Relaxed structures: Sr4SiGe3

In Sr4SiGe3, one Ge atom in 12 (site 3 of 3) was replaced by Zn, As or Pb. All runs used one cell of 32 atoms, in which the atoms and the lattice relaxed.

Zn substituting for Ge (site 3 of 3) in Sr4SiGe3 (Pmm2), 1 in 12, relaxed in r2SCAN:
{"group": "Fmm2", "cell": {"a": 9.637, "b": 16.694, "c": 22.81}, "sites": [["Ge", "4a", 0, 0, 0.6587], ["Ge", "8c", 0, 0.1237, 0.7282], ["Ge", "8c", 0, 0.1247, 0.2283], ["Ge", "8c", 0, 0.2492, 0.6589], ["Ge", "16e", 0.2497, 0.1254, 0.4766], ["Si", "8b", 0.25, 0.25, 0.4101], ["Si", "8d", 0.2496, 0, 0.4105], ["Sr", "4a", 0, 0, 0.01], ["Sr", "4a", 0, 0, 0.5109], ["Sr", "8b", 0.25, 0.25, 0.2622], ["Sr", "8c", 0, 0.1256, 0.8753], ["Sr", "8c", 0, 0.1258, 0.375], ["Sr", "8c", 0, 0.2498, 0.0109], ["Sr", "8d", 0.249, 0, 0.764], ["Sr", "16e", 0.2491, 0.1262, 0.1247], ["Zn", "4a", 0, 0, 0.1595]]}

Zn substituting for Ge (site 3 of 3) in Sr4SiGe3 (Pmm2), 1 in 12, relaxed in PBEsol:
{"group": "Fmm2", "cell": {"a": 9.497, "b": 16.506, "c": 22.685}, "sites": [["Ge", "4a", 0, 0, 0.6585], ["Ge", "8c", 0, 0.1239, 0.7283], ["Ge", "8c", 0, 0.1248, 0.2285], ["Ge", "8c", 0, 0.2493, 0.6587], ["Ge", "16e", 0.2498, 0.1255, 0.4766], ["Si", "8b", 0.25, 0.25, 0.4101], ["Si", "8d", 0.2498, 0, 0.4104], ["Sr", "4a", 0, 0, 0.0107], ["Sr", "4a", 0, 0, 0.5116], ["Sr", "8b", 0.25, 0.25, 0.2626], ["Sr", "8c", 0, 0.1256, 0.8744], ["Sr", "8c", 0, 0.1257, 0.3742], ["Sr", "8c", 0, 0.2498, 0.0116], ["Sr", "8d", 0.2489, 0, 0.7644], ["Sr", "16e", 0.2493, 0.126, 0.1244], ["Zn", "4a", 0, 0, 0.1599]]}

Zn substituting for Ge (site 3 of 3) in Sr4SiGe3 (Pmm2), 1 in 12, relaxed in HSE06:
{"group": "Fmm2", "cell": {"a": 9.665, "b": 16.66, "c": 22.86}, "sites": [["Ge", "4a", 0, 0, 0.9089], ["Ge", "8c", 0, 0.1236, 0.9782], ["Ge", "8c", 0, 0.1249, 0.4784], ["Ge", "8c", 0, 0.2492, 0.909], ["Ge", "16e", 0.2495, 0.1255, 0.7265], ["Si", "8b", 0.25, 0.25, 0.1599], ["Si", "8d", 0.2496, 0, 0.6604], ["Sr", "4a", 0, 0, 0.2592], ["Sr", "4a", 0, 0, 0.7607], ["Sr", "8b", 0.25, 0.25, 0.0123], ["Sr", "8c", 0, 0.1258, 0.1254], ["Sr", "8c", 0, 0.126, 0.6252], ["Sr", "8c", 0, 0.2496, 0.2606], ["Sr", "8d", 0.2483, 0, 0.0145], ["Sr", "16e", 0.2499, 0.1267, 0.3747], ["Zn", "4a", 0, 0, 0.4097]]}

As substituting for Ge (site 3 of 3) in Sr4SiGe3 (Pmm2), 1 in 12, relaxed in r2SCAN:
{"group": "Fmm2", "cell": {"a": 9.618, "b": 16.644, "c": 22.782}, "sites": [["As", "4a", 0, 0, 0.406], ["Ge", "4a", 0, 0, 0.9075], ["Ge", "8c", 0, 0.1251, 0.9786], ["Ge", "8c", 0, 0.1289, 0.4794], ["Ge", "8c", 0, 0.2491, 0.9078], ["Ge", "16e", 0.2499, 0.1247, 0.2272], ["Si", "8b", 0.25, 0.25, 0.1608], ["Si", "8d", 0.2499, 0, 0.16], ["Sr", "4a", 0, 0, 0.2605], ["Sr", "4a", 0, 0, 0.7613], ["Sr", "8b", 0.25, 0.25, 0.0131], ["Sr", "8c", 0, 0.1253, 0.6256], ["Sr", "8c", 0, 0.1256, 0.1248], ["Sr", "8c", 0, 0.2496, 0.2616], ["Sr", "8d", 0.2481, 0, 0.5124], ["Sr", "16e", 0.2487, 0.1247, 0.3747]]}

As substituting for Ge (site 3 of 3) in Sr4SiGe3 (Pmm2), 1 in 12, relaxed in PBEsol:
{"group": "Fmm2", "cell": {"a": 9.492, "b": 16.404, "c": 22.647}, "sites": [["As", "4a", 0, 0, 0.4068], ["Ge", "4a", 0, 0, 0.9074], ["Ge", "8c", 0, 0.1253, 0.9788], ["Ge", "8c", 0, 0.1278, 0.4795], ["Ge", "8c", 0, 0.2493, 0.9074], ["Ge", "16e", 0.2498, 0.1246, 0.2273], ["Si", "8b", 0.25, 0.25, 0.1606], ["Si", "8d", 0.2497, 0, 0.16], ["Sr", "4a", 0, 0, 0.2614], ["Sr", "4a", 0, 0, 0.7621], ["Sr", "8b", 0.25, 0.25, 0.0136], ["Sr", "8c", 0, 0.125, 0.6247], ["Sr", "8c", 0, 0.1257, 0.124], ["Sr", "8c", 0, 0.2497, 0.2622], ["Sr", "8d", 0.2488, 0, 0.5133], ["Sr", "16e", 0.2489, 0.1245, 0.3741]]}

As substituting for Ge (site 3 of 3) in Sr4SiGe3 (Pmm2), 1 in 12, relaxed in HSE06:
{"group": "Fmm2", "cell": {"a": 9.647, "b": 16.583, "c": 22.822}, "sites": [["As", "4a", 0, 0, 0.4077], ["Ge", "4a", 0, 0, 0.9077], ["Ge", "8c", 0, 0.1254, 0.9786], ["Ge", "8c", 0, 0.1277, 0.479], ["Ge", "8c", 0, 0.2494, 0.9075], ["Ge", "16e", 0.2498, 0.1246, 0.2271], ["Si", "8b", 0.25, 0.25, 0.1605], ["Si", "8d", 0.2498, 0, 0.16], ["Sr", "4a", 0, 0, 0.2603], ["Sr", "4a", 0, 0, 0.7612], ["Sr", "8b", 0.25, 0.25, 0.0131], ["Sr", "8c", 0, 0.1251, 0.6257], ["Sr", "8c", 0, 0.1257, 0.125], ["Sr", "8c", 0, 0.2497, 0.2612], ["Sr", "8d", 0.2494, 0, 0.513], ["Sr", "16e", 0.2493, 0.1248, 0.3746]]}

Pb substituting for Ge (site 3 of 3) in Sr4SiGe3 (Pmm2), 1 in 12, relaxed in r2SCAN:
{"group": "Fmm2", "cell": {"a": 9.706, "b": 16.763, "c": 22.817}, "sites": [["Ge", "4a", 0, 0, 0.9086], ["Ge", "8c", 0, 0.1246, 0.9787], ["Ge", "8c", 0, 0.1305, 0.4819], ["Ge", "8c", 0, 0.2495, 0.4091], ["Ge", "16e", 0.2497, 0.1255, 0.7268], ["Pb", "4a", 0, 0, 0.4031], ["Si", "8b", 0.25, 0.25, 0.1603], ["Si", "8d", 0.2489, 0, 0.66], ["Sr", "4a", 0, 0, 0.2565], ["Sr", "4a", 0, 0, 0.761], ["Sr", "8b", 0.25, 0.25, 0.0134], ["Sr", "8c", 0, 0.1254, 0.6258], ["Sr", "8c", 0, 0.1256, 0.1249], ["Sr", "8c", 0, 0.2486, 0.2609], ["Sr", "8d", 0.2484, 0, 0.0131], ["Sr", "16e", 0.2433, 0.1277, 0.8747]]}

Pb substituting for Ge (site 3 of 3) in Sr4SiGe3 (Pmm2), 1 in 12, relaxed in PBEsol:
{"group": "Fmm2", "cell": {"a": 9.568, "b": 16.523, "c": 22.72}, "sites": [["Ge", "4a", 0, 0, 0.9085], ["Ge", "8c", 0, 0.1247, 0.9789], ["Ge", "8c", 0, 0.1303, 0.4823], ["Ge", "8c", 0, 0.2492, 0.409], ["Ge", "16e", 0.2496, 0.1255, 0.7268], ["Pb", "4a", 0, 0, 0.4029], ["Si", "8b", 0.25, 0.25, 0.16], ["Si", "8d", 0.2488, 0, 0.6599], ["Sr", "4a", 0, 0, 0.2569], ["Sr", "4a", 0, 0, 0.7614], ["Sr", "8b", 0.25, 0.25, 0.0144], ["Sr", "8c", 0, 0.1253, 0.6253], ["Sr", "8c", 0, 0.1255, 0.1243], ["Sr", "8c", 0, 0.2485, 0.2614], ["Sr", "8d", 0.2487, 0, 0.0142], ["Sr", "16e", 0.243, 0.1279, 0.8737]]}

Pb substituting for Ge (site 3 of 3) in Sr4SiGe3 (Pmm2), 1 in 12, relaxed in HSE06:
{"group": "Fmm2", "cell": {"a": 9.739, "b": 16.696, "c": 22.845}, "sites": [["Ge", "4a", 0, 0, 0.9087], ["Ge", "8c", 0, 0.1247, 0.9786], ["Ge", "8c", 0, 0.1304, 0.4819], ["Ge", "8c", 0, 0.2495, 0.4091], ["Ge", "16e", 0.2497, 0.1254, 0.7267], ["Pb", "4a", 0, 0, 0.4034], ["Si", "8b", 0.25, 0.25, 0.16], ["Si", "8d", 0.2489, 0, 0.6599], ["Sr", "4a", 0, 0, 0.2565], ["Sr", "4a", 0, 0, 0.7609], ["Sr", "8b", 0.25, 0.25, 0.0134], ["Sr", "8c", 0, 0.1254, 0.6259], ["Sr", "8c", 0, 0.1256, 0.1249], ["Sr", "8c", 0, 0.2486, 0.2608], ["Sr", "8d", 0.2483, 0, 0.0132], ["Sr", "16e", 0.2434, 0.1276, 0.8747]]}
